Relaxed structures from a DFT study of Re on C's site in SiC (P63mc)

They can include metastable forms and reference structures, such as a clean host or a free molecule. Learned potentials proposed many of the starting structures, and made any amorphous part.

A periodic cell (C47ReSi48, charge +1, net moment 2 μB), relaxed in DD-RSH-CAM:
96
Lattice="0 0 10.0772 9.2335 5.3309 0 0 10.6619 0" pbc="T T T"
Si 4.614 2.664 -0.001
Si 3.073 5.325 0.003
Si 4.61 7.985 0.005
Si 6.148 10.662 0.003
Si 9.22 10.662 0.005
Re 0.772 0.45 1.564
C 1.539 2.664 1.894
C 4.626 2.67 1.884
C 3.103 5.292 1.888
C 6.206 5.349 1.871
C 1.579 7.874 1.894
C 4.606 7.994 1.894
C 7.61 8.091 1.893
C 3.074 10.663 1.893
C 6.134 10.702 1.888
C 9.226 10.653 1.894
C 7.736 13.36 1.871
Si 7.875 15.207 2.429
Si 1.544 4.45 2.531
Si 4.66 4.435 2.511
Si 3.114 7.038 2.526
Si 0 7.088 2.522
Si 6.139 7.116 2.522
Si 4.625 9.777 2.529
Si 7.653 9.836 2.527
Si 6.171 12.479 2.511
Si 3.104 1.792 2.565
Si 9.092 7.412 2.723
Si 1.731 9.494 2.728
C 3.072 1.773 4.443
C 1.546 4.449 4.421
C 4.628 4.438 4.4
C 7.73 4.463 4.366
C 0.008 7.106 4.415
C 3.093 7.092 4.418
C 6.158 7.116 4.415
C 4.626 9.777 4.42
C 7.689 9.793 4.418
C 6.158 12.45 4.4
C 9.214 7.172 4.533
C 1.586 9.724 4.537
Si 0.007 0.004 5.026
Si 4.628 2.671 5.04
Si 0 5.335 5.045
Si 3.095 5.322 5.042
Si 6.171 5.326 5.001
Si 4.62 7.995 5.045
Si 6.157 10.681 5.042
Si 7.699 13.343 5.001
Si 1.551 2.691 5.082
Si 1.557 7.94 5.088
Si 7.656 8.038 5.087
Si 3.108 10.659 5.083
C 4.613 2.663 6.926
C 3.075 5.318 6.929
C 6.138 5.32 6.886
C 9.222 5.324 6.928
C 1.548 7.959 6.943
C 4.61 7.994 6.931
C 7.667 8.023 6.943
C 6.143 10.665 6.929
C 9.229 10.656 6.932
C 7.677 13.317 6.886
C 1.538 2.667 6.959
C 3.079 10.66 6.959
Si 1.534 0.885 7.549
Si 6.154 3.552 7.541
Si 4.609 6.212 7.549
Si 7.643 6.236 7.487
Si 7.685 11.547 7.549
Si 9.223 14.162 7.487
Si 3.085 3.551 7.568
Si 1.538 6.194 7.576
Si 3.074 8.871 7.565
Si 6.133 8.896 7.575
Si 9.221 8.887 7.565
Si 4.619 11.557 7.568
C 6.152 3.552 9.443
C 4.599 6.215 9.447
C 7.602 6.247 9.356
C 7.682 11.537 9.447
C 9.211 14.124 9.356
C 1.537 0.888 9.457
C 3.079 3.552 9.458
C 1.533 6.205 9.466
C 3.07 8.871 9.458
C 6.139 8.887 9.466
C 9.217 8.886 9.458
C 4.616 11.553 9.458
Si 9.085 5.248 9.702
Si 1.527 2.699 10.054
Si 6.128 5.329 10.065
Si 1.534 7.986 10.075
Si 7.682 7.999 10.075
Si 3.1 10.636 10.053
Si 7.679 13.305 10.065

A periodic cell (C47ReSi48, charge +2, atomic moments summing to 0.7 μB), relaxed in r2SCAN:
96
Lattice="0 0 10.0772 9.2335 5.3309 0 0 10.6619 0" pbc="T T T"
Si 0.011 5.337 0.002
Si 3.082 5.342 0.001
Si 4.612 8.003 0.001
Si 4.617 13.319 0.001
Re 8.465 5.723 1.506
C 1.611 2.749 1.888
C 0.003 5.321 1.891
C 6.159 5.336 1.893
C 3.094 5.377 1.885
C 7.691 7.917 1.865
C 1.491 8.023 1.874
C 4.596 8.004 1.886
C 6.138 10.598 1.883
C 3.04 10.684 1.871
C 7.652 13.232 1.893
C 4.625 13.323 1.891
Si 3.089 1.787 2.525
Si 4.596 4.435 2.535
Si 1.575 4.506 2.527
Si 3.052 7.148 2.519
Si 4.574 9.765 2.515
Si 7.702 9.761 2.532
Si 1.403 9.858 2.453
Si 6.118 12.362 2.528
Si 9.223 12.422 2.529
Si 6.101 7.119 2.564
Si 0.142 2.043 2.716
Si 7.46 14.835 2.77
C 3.072 1.786 4.414
C 4.603 4.447 4.423
C 1.54 4.463 4.414
C 3.068 7.122 4.405
C 6.152 7.104 4.44
C 1.501 9.794 4.379
C 4.601 9.769 4.4
C 7.686 9.769 4.415
C 6.139 12.422 4.418
C 9.219 12.437 4.419
C 0.012 1.829 4.522
C 7.641 15.058 4.558
Si 4.611 2.663 5.046
Si 9.226 5.333 5.039
Si 3.071 5.353 5.044
Si 1.529 8.01 5.011
Si 4.6 8.004 5.044
Si 6.137 10.649 5.04
Si 3.066 10.66 5.004
Si 9.231 10.663 5.044
Si 1.578 2.71 5.077
Si 6.115 5.335 5.093
Si 7.676 8.016 5.078
Si 7.674 13.265 5.096
C 1.561 2.7 6.931
C 4.62 2.667 6.93
C 0.001 5.329 6.929
C 3.085 5.34 6.929
C 1.548 7.994 6.899
C 4.614 7.999 6.927
C 0.014 10.662 6.943
C 3.098 10.654 6.885
C 6.159 10.653 6.925
C 6.148 5.333 6.965
C 7.694 8.002 6.954
C 7.681 13.295 6.951
Si 1.544 6.22 7.55
Si 7.691 6.226 7.532
Si 0.003 8.836 7.493
Si 3.078 8.889 7.544
Si 4.628 11.548 7.547
Si 1.607 11.585 7.473
Si 0.012 3.563 7.559
Si 3.099 3.572 7.569
Si 4.609 6.233 7.567
Si 6.144 8.887 7.56
Si 7.695 11.526 7.574
Si 6.153 14.205 7.565
C 1.658 11.605 9.345
C 1.548 6.218 9.447
C 0.008 8.818 9.388
C 3.079 8.89 9.445
C 6.149 8.887 9.45
C 4.64 11.55 9.446
C 0.014 3.559 9.454
C 3.095 3.569 9.462
C 4.615 6.232 9.457
C 7.695 6.226 9.45
C 7.701 11.54 9.466
C 6.158 14.207 9.457
Si 0.163 10.627 9.594
Si 6.117 5.307 10.045
Si 7.695 8.038 10.032
Si 1.556 2.686 10.068
Si 1.553 7.984 10.071
Si 3.112 10.664 10.065
Si 6.16 10.655 10.075
Si 7.683 13.315 10.074
